Relaxed point defects in RuCa39O40 (P4/m)

Each is one defect in a periodic cell, named by the atoms that it adds and removes. Nearby atoms may have rearranged, and its site needn't be the most stable one. Unless it was free, the lattice is the bulk crystal's, which may come from another functional.

Ca in place of one O atom (Ca40O39Ru, charge +3, atomic moments summing to 0.5 μB), loosely relaxed in r2SCAN:
80
Lattice="0 0 9.5561 10.6841 0 0 0 10.6841 0" pbc="T T T"
O 5.351 0.015 0.015
O 4.306 3.226 0.018
Ca 9.659 3.231 0.018
O 7.506 4.238 0.015
Ca 2.173 4.351 0.01
Ca 5.357 5.337 0.002
O 0 5.375 0.03
O 3.219 6.434 0.032
O 6.423 7.435 0.011
Ca 1.1 7.487 0.02
Ca 4.31 8.502 0.009
O 1.15 2.279 0.069
O 2.266 9.561 0.067
Ca 1.05 0.36 0.977
O 2.98 0.995 2.349
Ca 8.432 1.108 2.419
O 6.385 2.121 2.377
Ca 4.291 3.229 2.407
O 9.635 3.155 2.399
Ca 7.479 4.269 2.401
O 2.175 4.374 2.443
O 5.352 5.315 2.398
Ca 10.683 5.4 2.408
Ca 3.257 6.39 2.422
O 8.562 6.4 2.384
Ca 6.427 7.434 2.413
O 1.047 7.546 2.405
O 4.37 8.507 2.44
Ca 9.542 8.459 2.42
O 7.488 9.624 2.361
Ca 5.347 10.674 2.408
Ca 1.133 2.492 2.592
Ca 2.395 9.378 2.591
O 5.309 0.001 4.762
O 8.569 1.043 4.75
Ca 3.182 1.064 4.816
O 1.039 2.114 4.84
Ca 6.365 2.144 4.776
O 4.243 3.191 4.77
Ca 9.596 3.216 4.821
O 7.473 4.25 4.781
Ca 5.346 5.332 4.79
O 10.679 5.337 4.79
O 3.201 6.435 4.805
Ca 8.527 6.367 4.784
Ca 1.055 7.464 4.828
O 6.424 7.456 4.788
O 9.62 8.583 4.755
O 2.097 9.619 4.841
Ca 7.45 9.599 4.762
Ca 10.675 0 4.946
Ca 2.153 4.334 4.867
Ca 4.322 8.51 4.865
Ca 8.417 1.089 7.087
Ca 9.519 8.446 7.089
O 7.411 9.59 7.124
Ca 5.319 10.672 7.143
O 3.171 1.065 7.19
O 6.376 2.134 7.164
Ca 1.074 2.178 7.25
Ca 4.272 3.228 7.157
O 9.598 3.16 7.202
O 2.132 4.288 7.202
Ca 7.464 4.268 7.173
O 5.325 5.331 7.173
Ca 10.676 5.331 7.194
Ca 3.203 6.423 7.197
O 8.536 6.379 7.17
Ca 6.393 7.439 7.165
O 1.021 7.503 7.205
O 4.267 8.545 7.202
Ca 2.154 9.591 7.251
O 10.614 10.666 7.294
Ru 9.854 10.402 9.096
O 8.509 1.035 9.544
Ca 3.405 1.151 9.485
Ca 6.4 2.173 9.543
Ca 8.521 6.346 9.548
O 9.556 8.545 9.549
Ca 7.304 9.54 9.533

Ca in place of one O atom (Ca40O39Ru, charge +1, atomic moments summing to 0.9 μB), loosely relaxed in r2SCAN:
80
Lattice="0 0 9.5561 10.6841 0 0 0 10.6841 0" pbc="T T T"
Ca 9.594 3.163 0.015
O 4.249 3.253 0.005
O 7.438 4.245 0.023
Ca 5.315 5.339 0
O 10.655 5.328 0.023
O 3.189 6.419 0.007
O 6.375 7.438 0.008
Ca 1.02 7.482 0.013
O 5.316 10.658 0.008
O 8.33 1.131 0.057
O 9.479 8.352 0.056
Ca 9.648 10.331 0.876
O 7.631 9.654 2.345
Ca 5.332 0.008 2.403
O 3.246 1.081 2.39
Ca 1.124 2.204 2.351
O 6.333 2.172 2.437
Ca 4.255 3.236 2.407
O 9.594 3.167 2.412
O 2.133 4.297 2.392
Ca 7.429 4.292 2.413
Ca 0 5.28 2.395
O 5.327 5.363 2.398
O 8.51 6.322 2.439
Ca 3.196 6.419 2.392
O 1.043 7.484 2.408
Ca 6.392 7.452 2.403
O 4.313 8.552 2.384
Ca 2.228 9.588 2.352
Ca 8.321 1.266 2.548
Ca 9.561 8.231 2.546
O 1.069 2.119 4.736
O 2.131 9.627 4.735
Ca 3.219 1.078 4.768
O 8.556 1.069 4.817
O 4.262 3.232 4.784
Ca 9.634 3.207 4.818
Ca 2.134 4.293 4.787
O 7.471 4.252 4.798
O 10.679 5.343 4.783
Ca 5.333 5.351 4.788
O 3.208 6.426 4.774
Ca 1.086 7.476 4.812
O 6.432 7.489 4.768
Ca 4.288 8.549 4.78
O 9.627 8.542 4.815
Ca 7.504 9.616 4.805
O 5.376 10.674 4.764
Ca 0.018 0.001 4.892
Ca 6.366 2.158 4.853
Ca 8.534 6.358 4.854
Ca 5.351 0.011 7.147
O 3.289 1.101 7.114
O 4.314 8.544 7.147
O 0.099 0.029 7.156
Ca 8.578 1.067 7.248
O 6.411 2.136 7.186
Ca 1.119 2.176 7.155
Ca 4.267 3.234 7.161
O 9.618 3.195 7.185
Ca 7.471 4.249 7.187
O 2.145 4.309 7.151
Ca -0.001 5.34 7.189
O 5.346 5.349 7.168
Ca 3.203 6.424 7.166
O 8.543 6.39 7.184
O 1.069 7.487 7.181
Ca 6.414 7.451 7.151
Ca 9.644 8.549 7.246
Ca 2.201 9.621 7.154
O 7.506 9.61 7.185
Ru 0.871 0.295 9.303
Ca 3.32 1.126 9.539
O 1.072 2.333 9.519
Ca 2.133 4.34 9.541
Ca 8.5 6.316 9.549
Ca 4.271 8.493 9.536
O 2.237 9.458 9.519
Ca 7.261 9.525 9.488
Ca 6.336 2.171 9.55

Ca in place of one O atom (Ca40O39Ru, charge -1, atomic moments summing to 0.6 μB), loosely relaxed in r2SCAN:
80
Lattice="0 0 9.5561 10.6841 0 0 0 10.6841 0" pbc="T T T"
Ca 3.373 1.155 0.01
Ca 6.333 2.174 0
Ca 9.63 3.107 0.013
O 4.271 3.293 0.012
O 7.436 4.239 0.022
Ca 5.325 5.345 0.009
O 10.655 5.347 0.018
O 3.217 6.423 0.008
O 6.393 7.424 0.01
Ca 1.011 7.547 0.009
O 5.345 10.647 0.011
O 8.275 1.134 0.054
O 9.437 8.314 0.051
Ca 9.744 10.363 0.716
Ca 1.143 2.171 2.302
Ca 2.209 9.634 2.302
O 3.312 1.111 2.447
O 6.335 2.172 2.443
Ca 4.252 3.247 2.418
O 9.585 3.177 2.412
O 2.145 4.325 2.409
Ca 7.445 4.267 2.412
Ca 0 5.287 2.385
O 5.333 5.363 2.411
O 8.505 6.316 2.447
Ca 3.19 6.44 2.393
O 1.039 7.469 2.408
Ca 6.397 7.454 2.414
O 4.321 8.541 2.402
O 7.528 9.61 2.374
Ca 5.339 10.68 2.414
Ca 8.35 1.204 2.508
Ca 9.547 8.291 2.505
O 1.072 2.133 4.739
O 2.14 9.619 4.737
Ca 3.198 1.074 4.782
O 8.5 1.082 4.808
Ca 6.367 2.147 4.845
O 4.263 3.243 4.794
Ca 9.635 3.182 4.807
Ca 2.119 4.276 4.792
O 7.46 4.252 4.801
O 10.674 5.33 4.785
Ca 5.324 5.354 4.797
O 3.201 6.428 4.78
Ca 8.54 6.355 4.846
Ca 1.071 7.49 4.801
O 6.421 7.475 4.783
O 9.591 8.491 4.806
Ca 4.262 8.561 4.788
Ca 7.494 9.61 4.809
Ca 0.002 10.677 4.795
O 5.367 10.669 4.783
O 10.676 10.674 6.985
O 3.295 1.107 7.116
O 2.145 4.321 7.145
O 4.316 8.54 7.143
Ca 5.341 0.002 7.159
Ca 8.594 1.047 7.238
Ca 1.077 2.107 7.212
O 6.389 2.141 7.184
Ca 4.246 3.237 7.166
O 9.601 3.194 7.177
Ca 7.471 4.236 7.188
Ca 10.683 5.324 7.196
O 5.343 5.353 7.172
Ca 3.194 6.446 7.172
O 8.533 6.368 7.179
O 1.057 7.471 7.173
Ca 6.42 7.453 7.157
Ca 9.649 8.568 7.232
O 7.488 9.599 7.194
Ca 2.121 9.652 7.211
Ru 1.015 0.35 9.487
O 1.117 2.452 9.524
Ca 2.139 4.378 9.546
Ca 4.297 8.489 9.541
O 2.329 9.394 9.522
Ca 7.297 9.526 9.528
Ca 8.51 6.296 9.555

Ru in place of one O atom (Ca39O39Ru2, charge +2, atomic moments summing to 1.8 μB), loosely relaxed in r2SCAN:
80
Lattice="0 0 9.5561 10.6841 0 0 0 10.6841 0" pbc="T T T"
O 5.348 -0.001 0.025
Ca 9.627 3.199 0.029
O 4.293 3.253 0.021
O 7.489 4.247 0.016
Ca 2.17 4.352 0.034
O 0.002 5.34 0.03
Ca 5.344 5.347 0.019
O 3.197 6.442 0.036
O 6.399 7.44 0.026
Ca 1.057 7.481 0.032
Ca 4.312 8.507 0.038
Ca 7.315 9.545 0.043
O 1.163 2.264 0.183
O 2.274 9.575 0.188
Ru 0.918 0.311 0.548
Ca 8.468 1.098 2.343
Ca 9.564 8.472 2.347
Ca 5.351 0.001 2.432
O 3.173 1.065 2.389
O 6.405 2.132 2.382
Ca 4.289 3.24 2.426
O 9.629 3.174 2.407
O 2.166 4.344 2.445
Ca 7.48 4.268 2.407
O 5.354 5.338 2.413
Ca 0.003 5.366 2.413
Ca 3.23 6.411 2.434
O 8.557 6.401 2.388
Ca 6.416 7.449 2.433
O 1.056 7.522 2.412
O 4.339 8.53 2.449
O 7.494 9.618 2.394
Ca 1.148 2.341 2.54
Ca 2.312 9.514 2.544
O 8.576 1.051 4.707
O 9.627 8.578 4.709
O 5.335 0.003 4.799
Ca 3.205 1.074 4.836
O 1.055 2.111 4.844
Ca 6.392 2.146 4.773
O 4.261 3.203 4.793
Ca 9.609 3.213 4.801
O 7.479 4.261 4.786
O 0 5.339 4.8
Ca 5.341 5.343 4.804
O 3.2 6.428 4.819
Ca 8.542 6.384 4.778
Ca 1.062 7.469 4.807
O 6.422 7.474 4.808
O 2.109 9.632 4.848
Ca 7.47 9.609 4.77
Ca 10.679 -0.001 4.898
Ca 2.145 4.306 4.851
Ca 4.298 8.534 4.855
Ca 8.46 1.111 7.083
Ca 9.57 8.45 7.08
O 10.56 10.643 7.132
O 3.182 1.066 7.226
Ca 1.054 2.118 7.246
O 6.373 2.143 7.156
Ca 4.265 3.233 7.167
O 9.62 3.175 7.206
O 2.118 4.261 7.217
Ca 7.466 4.27 7.17
O 5.332 5.344 7.188
Ca 10.679 5.324 7.195
Ca 3.199 6.423 7.201
O 8.531 6.374 7.159
O 1.053 7.501 7.211
Ca 6.401 7.458 7.18
O 4.252 8.561 7.221
O 7.478 9.609 7.186
Ca 5.338 10.675 7.171
Ca 2.11 9.627 7.25
Ru 9.867 10.397 9.243
O 8.406 1.104 9.486
Ca 6.389 2.184 9.543
Ca 8.517 6.333 9.548
O 9.514 8.417 9.486
Ca 3.425 1.162 9.553

Ru in place of one O atom (Ca39O39Ru2, charge +4, atomic moments summing to 1.8 μB), loosely relaxed in r2SCAN:
80
Lattice="0 0 9.5561 10.6841 0 0 0 10.6841 0" pbc="T T T"
Ca 3.398 1.159 0.005
Ca 6.364 2.192 0.028
O 4.263 3.236 0.016
Ca 9.594 3.243 0.022
O 7.477 4.239 0.027
Ca 5.323 5.334 0.008
O 10.67 5.333 0.023
Ca 8.488 6.323 0.028
O 3.168 6.439 0.012
Ca 1.046 7.43 0.02
O 6.365 7.43 0.014
O 5.305 10.681 0.016
O 8.438 1.087 0.178
O 9.522 8.459 0.18
Ru 9.722 10.36 0.468
O 3.122 1.04 2.346
O 7.583 9.653 2.335
Ca 5.324 0.002 2.423
O 6.341 2.145 2.429
Ca 1.111 2.256 2.405
O 9.628 3.148 2.397
Ca 4.264 3.242 2.424
O 2.113 4.274 2.375
Ca 7.442 4.28 2.428
O 5.325 5.345 2.401
Ca 10.667 5.324 2.413
Ca 3.203 6.401 2.406
O 8.514 6.356 2.429
Ca 6.385 7.436 2.418
O 1.042 7.529 2.394
O 4.272 8.557 2.368
Ca 2.237 9.546 2.407
Ca 8.359 1.193 2.554
Ca 9.534 8.333 2.557
O 1.044 2.097 4.72
O 2.091 9.639 4.719
O 5.344 -0.001 4.779
O 8.597 1.041 4.849
Ca 3.212 1.078 4.758
Ca 6.371 2.161 4.839
O 4.251 3.2 4.794
Ca 9.605 3.227 4.805
Ca 2.151 4.323 4.774
O 7.476 4.256 4.806
Ca 5.334 5.34 4.792
O 10.679 5.344 4.794
O 3.198 6.433 4.781
Ca 8.527 6.367 4.839
Ca 1.067 7.458 4.801
O 6.43 7.49 4.778
Ca 4.314 8.525 4.767
O 9.637 8.605 4.85
Ca 7.473 9.614 4.83
Ca 0.014 0.009 4.956
Ca 1.134 2.291 7.048
Ca 2.27 9.543 7.047
Ca 5.342 0.01 7.149
O 3.182 1.067 7.19
Ca 8.514 1.1 7.212
O 6.424 2.122 7.216
Ca 4.284 3.237 7.162
O 9.635 3.174 7.21
O 2.146 4.315 7.167
Ca 7.472 4.27 7.185
O 5.347 5.339 7.177
Ca 10.677 5.364 7.181
Ca 3.219 6.404 7.162
O 8.557 6.428 7.215
Ca 6.403 7.442 7.154
O 1.056 7.528 7.208
O 4.311 8.543 7.164
Ca 9.598 8.507 7.212
O 7.519 9.631 7.233
O 0.196 0.075 7.266
Ru 0.754 0.255 9.159
O 1.102 2.153 9.472
Ca 2.163 4.351 9.544
Ca 4.269 8.482 9.539
Ca 7.176 9.499 9.538
O 2.159 9.624 9.473

Ru in place of one O atom (Ca39O39Ru2, charge -2, atomic moments summing to 1.8 μB), loosely relaxed in r2SCAN:
80
Lattice="0 0 9.5561 10.6841 0 0 0 10.6841 0" pbc="T T T"
O 5.331 0 0.01
Ca 3.137 1.059 0.002
O 4.243 3.242 0.002
O 7.435 4.248 0.008
Ca 5.334 5.348 0.002
O 10.683 5.323 0.009
Ca 1.036 7.534 0.003
O 6.424 7.454 0.008
Ca 9.654 3.045 0.056
Ca 7.631 9.657 0.057
Ru 10.306 0.154 1.726
O 3.235 1.093 2.395
Ca 1.122 2.234 2.37
O 6.3 2.18 2.415
Ca 4.239 3.231 2.393
O 9.555 3.299 2.435
O 2.148 4.349 2.401
Ca 7.445 4.274 2.394
Ca 10.667 5.337 2.382
O 5.321 5.353 2.399
O 8.495 6.347 2.402
Ca 3.202 6.436 2.39
O 1.077 7.431 2.395
Ca 6.405 7.476 2.389
Ca 9.561 8.416 2.371
O 4.289 8.535 2.387
Ca 2.158 9.598 2.351
O 7.367 9.589 2.439
Ca 5.307 10.678 2.383
Ca 8.328 1.173 2.453
O 5.332 0.002 4.791
Ca 10.668 0.004 4.765
Ca 3.185 1.069 4.77
O 8.482 1.093 4.839
Ca 6.372 2.14 4.815
O 1.085 2.177 4.793
O 4.248 3.226 4.789
Ca 9.613 3.186 4.783
Ca 2.122 4.297 4.792
O 7.451 4.262 4.795
Ca 5.334 5.347 4.792
O 10.675 5.342 4.79
O 3.211 6.428 4.786
Ca 8.54 6.388 4.794
Ca 1.053 7.488 4.77
O 6.411 7.465 4.792
O 9.594 8.504 4.793
Ca 4.286 8.556 4.777
O 2.162 9.601 4.757
Ca 7.49 9.616 4.783
O 0.022 10.672 7.034
O 3.225 1.072 7.15
O 4.317 8.538 7.146
Ca 2.152 9.616 7.138
Ca 8.574 1.046 7.224
Ca 1.062 2.117 7.195
O 6.361 2.146 7.162
Ca 4.24 3.211 7.177
O 9.615 3.191 7.179
Ca 7.477 4.232 7.188
O 2.142 4.313 7.152
O 5.339 5.343 7.175
Ca 10.675 5.325 7.192
Ca 3.206 6.437 7.173
O 8.535 6.359 7.153
O 1.078 7.465 7.153
Ca 6.444 7.479 7.187
Ca 9.632 8.552 7.2
O 7.493 9.606 7.179
Ca 5.36 10.68 7.194
Ru 0.387 10.524 9.242
O 8.334 1.163 9.512
Ca 6.326 2.15 9.548
O 1.184 2.303 9.492
Ca 2.14 4.343 9.546
Ca 8.534 6.318 9.546
O 9.549 8.323 9.495
Ca 4.341 8.548 9.541
O 2.294 9.537 9.469
O 3.227 6.44 9.554

Ru in place of one O atom (Ca39O39Ru2, charge -4), loosely relaxed in r2SCAN:
80
Lattice="0 0 9.5561 10.6841 0 0 0 10.6841 0" pbc="T T T"
O 5.331 0.002 0.009
Ca 6.301 2.137 0.002
O 1.191 2.511 0.003
O 4.239 3.267 -0.001
O 7.398 4.214 0.016
Ca 2.146 4.433 -0.001
Ca 5.327 5.343 0.005
O 10.66 5.351 0.007
Ca 8.502 6.259 0.004
O 3.255 6.473 0.001
O 6.398 7.421 0.006
O 9.387 8.221 0
Ca 9.67 3.017 0.073
Ca 7.643 9.654 0.069
Ru 10.36 0.163 1.637
Ca 1.099 2.24 2.349
Ca 9.551 8.455 2.342
Ca 2.15 9.611 2.324
Ca 5.306 0 2.376
O 3.245 1.106 2.409
Ca 8.412 1.123 2.42
O 6.303 2.169 2.423
Ca 4.225 3.228 2.384
O 9.549 3.338 2.446
Ca 7.444 4.248 2.405
O 2.161 4.386 2.428
O 5.316 5.348 2.406
Ca 10.664 5.357 2.373
O 8.473 6.325 2.433
Ca 3.195 6.46 2.389
O 1.08 7.434 2.408
Ca 6.412 7.467 2.387
O 4.301 8.533 2.403
O 7.326 9.568 2.445
Ca 10.662 0.004 4.713
O 2.167 9.6 4.742
O 5.335 0 4.791
Ca 3.171 1.073 4.774
O 8.469 1.096 4.837
Ca 6.374 2.129 4.8
O 1.095 2.19 4.817
O 4.252 3.234 4.784
Ca 9.628 3.169 4.784
Ca 2.118 4.294 4.802
O 7.444 4.253 4.805
Ca 5.333 5.347 4.795
O 10.675 5.334 4.791
O 3.224 6.435 4.787
Ca 8.552 6.388 4.804
Ca 1.043 7.495 4.774
O 6.413 7.457 4.797
O 9.589 8.485 4.814
Ca 4.288 8.563 4.78
Ca 7.509 9.61 4.782
O 10.663 0.003 6.992
O 3.274 1.093 7.119
O 1.092 7.406 7.12
O 4.348 8.53 7.14
Ca 2.156 9.613 7.139
Ca 8.564 1.044 7.213
O 6.352 2.147 7.152
Ca 4.233 3.214 7.181
O 9.608 3.184 7.181
Ca 7.477 4.213 7.192
O 2.164 4.335 7.153
O 5.347 5.342 7.172
Ca 10.68 5.311 7.204
O 8.527 6.319 7.156
Ca 3.209 6.452 7.177
Ca 6.469 7.479 7.194
O 7.487 9.605 7.178
Ca 5.355 10.682 7.2
Ca 1.067 2.064 7.281
Ca 9.679 8.574 7.28
Ru 0.543 10.408 9.091
Ca 3.035 1.071 9.548
O 8.294 1.173 9.474
Ca 0.972 7.625 9.546
Ca 4.362 8.55 9.547
O 2.376 9.508 9.485

Ru in place of one O atom (Ca39O39Ru2, charge +1, atomic moments summing to 1 μB), loosely relaxed in r2SCAN:
80
Lattice="0 0 9.5561 10.6841 0 0 0 10.6841 0" pbc="T T T"
O 5.318 0.008 0.027
Ca 3.08 1.032 0.009
O 4.242 3.173 0.022
O 7.465 4.255 0.001
O 10.674 5.347 0.008
O 3.215 6.43 0.001
Ru 0.659 0.226 1.926
O 2.769 0.934 2.389
Ca 8.528 1.114 2.387
O 6.366 2.114 2.368
Ca 4.274 3.224 2.386
O 9.541 3.297 2.398
Ca 7.459 4.284 2.391
O 2.211 4.381 2.374
O 5.348 5.309 2.384
Ca 10.651 5.414 2.387
Ca 3.266 6.368 2.387
O 8.562 6.433 2.366
O 1.088 7.398 2.398
Ca 6.46 7.458 2.39
O 4.423 8.491 2.375
Ca 9.629 8.537 2.386
O 7.491 9.634 2.381
Ca 5.39 10.643 2.388
Ca 1.008 2.576 2.524
Ca 2.376 9.254 2.515
O 5.305 0.001 4.754
Ca 3.14 1.047 4.779
O 8.525 1.071 4.773
Ca 6.381 2.125 4.783
O 1.039 2.178 4.804
O 4.241 3.178 4.756
Ca 9.565 3.22 4.811
Ca 2.15 4.319 4.839
O 7.452 4.27 4.786
Ca 5.345 5.331 4.788
O 10.679 5.329 4.78
O 3.217 6.426 4.785
Ca 8.543 6.406 4.79
Ca 1.049 7.455 4.808
O 6.427 7.466 4.788
Ca 4.326 8.521 4.839
O 9.607 8.544 4.774
O 2.145 9.573 4.8
Ca 7.482 9.618 4.775
Ca 10.66 10.683 4.83
O 10.647 10.674 7.127
Ca 5.316 0.005 7.177
O 3.171 1.059 7.165
Ca 8.542 1.058 7.164
Ca 1.033 2.126 7.175
O 6.396 2.123 7.181
Ca 4.249 3.182 7.174
O 9.583 3.204 7.174
O 2.136 4.282 7.18
Ca 7.46 4.264 7.176
O 5.327 5.328 7.17
Ca 10.669 5.334 7.183
Ca 3.204 6.423 7.182
O 8.551 6.414 7.182
O 1.049 7.464 7.173
Ca 6.426 7.47 7.176
O 4.285 8.546 7.18
Ca 9.614 8.56 7.165
Ca 2.107 9.609 7.175
O 7.461 9.618 7.167
O 8.678 0.984 9.529
O 1 2.121 9.488
Ca 6.361 2.131 9.545
Ca 2.131 4.305 9.53
Ca 5.34 5.337 9.544
Ca 8.543 6.38 9.542
Ca 4.308 8.542 9.528
O 9.674 8.704 9.527
O 2.085 9.597 9.489
Ru 10.619 10.671 9.51
Ca 9.617 3.169 9.554
Ca 1.062 7.522 9.554
O 6.442 7.471 9.552
Ca 7.506 9.624 9.553

Ru in place of one O atom (Ca39O39Ru2, charge +3, atomic moments summing to 2.7 μB), loosely relaxed in r2SCAN:
80
Lattice="0 0 9.5561 10.6841 0 0 0 10.6841 0" pbc="T T T"
Ca 3.43 1.171 0.016
Ca 6.379 2.193 0.019
O 4.279 3.247 0.017
Ca 9.609 3.231 0.02
O 7.479 4.245 0.026
Ca 5.329 5.339 0.009
O 10.672 5.34 0.024
Ca 8.497 6.327 0.018
O 3.178 6.435 0.013
Ca 1.049 7.45 0.019
O 6.372 7.43 0.014
O 5.322 10.683 0.017
O 9.533 8.435 0.15
O 8.435 1.115 0.15
Ru 9.711 10.356 0.421
Ca 5.326 -0.001 2.43
O 3.158 1.058 2.363
O 6.351 2.146 2.425
Ca 1.116 2.248 2.39
O 9.623 3.149 2.399
Ca 4.27 3.239 2.429
O 2.12 4.281 2.381
Ca 7.447 4.281 2.427
O 5.323 5.343 2.405
Ca 10.669 5.324 2.412
Ca 3.198 6.406 2.408
O 8.515 6.358 2.426
Ca 6.38 7.438 2.424
O 1.038 7.525 2.396
O 4.269 8.553 2.375
Ca 2.231 9.561 2.39
O 7.515 9.625 2.36
Ca 8.365 1.165 2.528
Ca 9.523 8.353 2.529
O 1.048 2.101 4.718
O 2.095 9.638 4.717
O 8.576 1.046 4.825
Ca 3.208 1.078 4.767
Ca 6.378 2.152 4.841
O 4.254 3.204 4.796
Ca 9.609 3.219 4.802
Ca 2.137 4.308 4.782
O 7.475 4.257 4.805
Ca 5.334 5.341 4.795
O 10.675 5.345 4.791
O 3.194 6.425 4.782
Ca 8.528 6.376 4.839
Ca 1.063 7.467 4.798
O 6.416 7.485 4.784
Ca 4.29 8.531 4.777
O 9.624 8.587 4.824
Ca 7.468 9.61 4.827
O 5.339 10.682 4.786
Ca -0.001 0.004 4.939
Ca 1.104 2.231 7.079
Ca 2.212 9.574 7.078
O 0.107 0.043 7.19
Ca 5.339 0.008 7.15
O 3.193 1.073 7.199
Ca 8.551 1.068 7.217
O 6.421 2.124 7.211
Ca 4.277 3.236 7.161
O 9.623 3.182 7.204
O 2.139 4.302 7.163
Ca 7.474 4.265 7.184
O 5.342 5.339 7.179
Ca 10.676 5.359 7.182
Ca 3.209 6.411 7.163
O 8.553 6.426 7.208
Ca 6.403 7.445 7.154
O 1.055 7.511 7.201
O 4.294 8.546 7.161
Ca 9.615 8.549 7.215
O 7.492 9.617 7.222
Ru 0.854 0.291 9.321
O 1.125 2.23 9.492
Ca 2.161 4.354 9.542
Ca 4.273 8.484 9.538
Ca 7.198 9.501 9.537
O 2.218 9.578 9.492

Ru in place of one O atom (Ca39O39Ru2, charge -1, atomic moments summing to 2.6 μB), loosely relaxed in r2SCAN:
80
Lattice="0 0 9.5561 10.6841 0 0 0 10.6841 0" pbc="T T T"
O 5.328 0 0.006
Ca 3.15 1.073 0.01
Ca 9.64 3.081 0.038
O 7.437 4.247 0.003
O 10.679 5.325 0.006
Ca 1.033 7.527 0.013
O 6.414 7.465 0.001
Ca 7.611 9.649 0.043
Ru 10.426 0.063 1.842
O 3.24 1.09 2.403
Ca 8.306 1.201 2.415
Ca 1.14 2.246 2.373
O 6.309 2.181 2.397
Ca 4.249 3.231 2.385
O 9.556 3.279 2.423
O 2.145 4.332 2.393
Ca 7.445 4.294 2.388
Ca 10.667 5.326 2.381
O 5.322 5.353 2.397
Ca 3.201 6.419 2.38
O 8.495 6.351 2.4
O 1.077 7.416 2.403
Ca 6.391 7.48 2.38
Ca 9.559 8.37 2.379
O 4.284 8.537 2.388
Ca 2.189 9.576 2.376
O 7.393 9.604 2.427
Ca 5.308 10.676 2.38
O 5.335 0.004 4.786
Ca 3.195 1.074 4.776
O 8.531 1.068 4.768
Ca 6.365 2.147 4.811
O 1.072 2.161 4.785
O 4.253 3.221 4.785
Ca 9.609 3.201 4.777
Ca 2.129 4.3 4.788
O 7.451 4.259 4.792
Ca 5.331 5.35 4.79
O 10.675 5.341 4.788
O 3.208 6.426 4.78
Ca 8.533 6.382 4.8
Ca 1.058 7.477 4.775
O 6.411 7.466 4.785
Ca 4.296 8.545 4.781
O 9.601 8.52 4.787
O 2.159 9.604 4.778
Ca 7.481 9.608 4.775
Ca 0.008 10.676 4.828
O 6.377 2.139 7.145
O 2.137 4.303 7.144
O 8.536 6.373 7.15
Ca 2.172 9.601 7.14
O 0.026 10.677 7.13
O 3.213 1.066 7.158
Ca 8.547 1.064 7.201
Ca 1.073 2.143 7.188
Ca 4.247 3.212 7.173
O 9.614 3.191 7.165
Ca 7.475 4.247 7.185
O 5.337 5.344 7.17
Ca 10.674 5.329 7.189
Ca 3.203 6.427 7.168
O 1.071 7.475 7.159
Ca 6.431 7.484 7.183
O 4.298 8.545 7.152
Ca 9.618 8.536 7.198
O 7.493 9.616 7.166
Ca 5.355 10.68 7.188
Ru 0.309 10.592 9.343
O 8.365 1.152 9.487
Ca 6.335 2.151 9.53
O 1.161 2.284 9.492
O 4.243 3.238 9.549
Ca 2.138 4.335 9.535
Ca 8.526 6.328 9.539
O 3.215 6.443 9.545
O 9.549 8.342 9.495
Ca 4.322 8.549 9.542
O 2.238 9.573 9.477
Ca 5.33 5.351 9.554

Ru in place of one O atom (Ca39O39Ru2, charge -3, atomic moments summing to 0.9 μB), loosely relaxed in r2SCAN:
80
Lattice="0 0 9.5561 10.6841 0 0 0 10.6841 0" pbc="T T T"
O 5.331 0.002 0.007
Ca 6.319 2.146 0.001
O 4.242 3.249 0.002
O 7.427 4.244 0.009
Ca 5.335 5.344 0.004
O 10.683 5.333 0.007
O 6.425 7.44 0.005
Ca 9.66 3.028 0.07
Ca 7.644 9.663 0.067
Ru 10.293 0.196 1.76
Ca 2.147 9.606 2.336
O 3.24 1.097 2.398
Ca 1.107 2.231 2.362
O 6.296 2.18 2.422
Ca 4.231 3.227 2.391
O 9.549 3.343 2.439
Ca 7.447 4.269 2.396
O 2.151 4.364 2.406
O 5.316 5.348 2.403
Ca 10.665 5.353 2.379
Ca 3.201 6.443 2.386
O 8.485 6.351 2.407
O 1.084 7.434 2.397
Ca 6.404 7.47 2.389
O 4.286 8.532 2.393
Ca 9.564 8.456 2.358
O 7.323 9.566 2.437
Ca 5.308 10.68 2.381
Ca 8.361 1.15 2.466
Ca 10.656 0.007 4.713
O 5.33 0.001 4.792
Ca 3.174 1.067 4.771
Ca 6.37 2.136 4.812
O 1.095 2.191 4.804
O 4.248 3.229 4.789
Ca 9.62 3.179 4.778
Ca 2.119 4.295 4.795
O 7.447 4.259 4.799
Ca 5.334 5.346 4.795
O 10.677 5.342 4.791
O 3.216 6.429 4.784
Ca 8.545 6.387 4.795
Ca 1.05 7.497 4.769
O 6.411 7.459 4.795
O 9.588 8.483 4.802
Ca 4.285 8.559 4.78
O 2.169 9.598 4.752
Ca 7.499 9.613 4.776
O 8.466 1.1 4.852
O 0.004 10.674 6.986
O 3.24 1.075 7.141
O 1.087 7.441 7.14
O 4.329 8.533 7.145
Ca 2.131 9.622 7.149
Ca 8.579 1.039 7.223
Ca 1.053 2.081 7.214
O 6.355 2.148 7.162
Ca 4.234 3.208 7.179
O 9.613 3.189 7.18
Ca 7.481 4.226 7.19
O 2.149 4.32 7.152
O 5.341 5.339 7.176
Ca 10.678 5.319 7.194
O 8.534 6.347 7.155
Ca 3.209 6.442 7.17
Ca 6.456 7.479 7.187
Ca 9.656 8.573 7.211
O 7.489 9.604 7.178
Ca 5.358 10.679 7.194
Ru 0.43 10.454 9.225
O 8.316 1.17 9.507
O 1.191 2.351 9.498
Ca 2.139 4.36 9.548
O 9.523 8.306 9.496
Ca 4.356 8.545 9.544
O 2.342 9.516 9.476
Ca 3.108 1.053 9.554
Ca 8.535 6.312 9.551
O 3.24 6.443 9.551
Ca 1.032 7.562 9.551
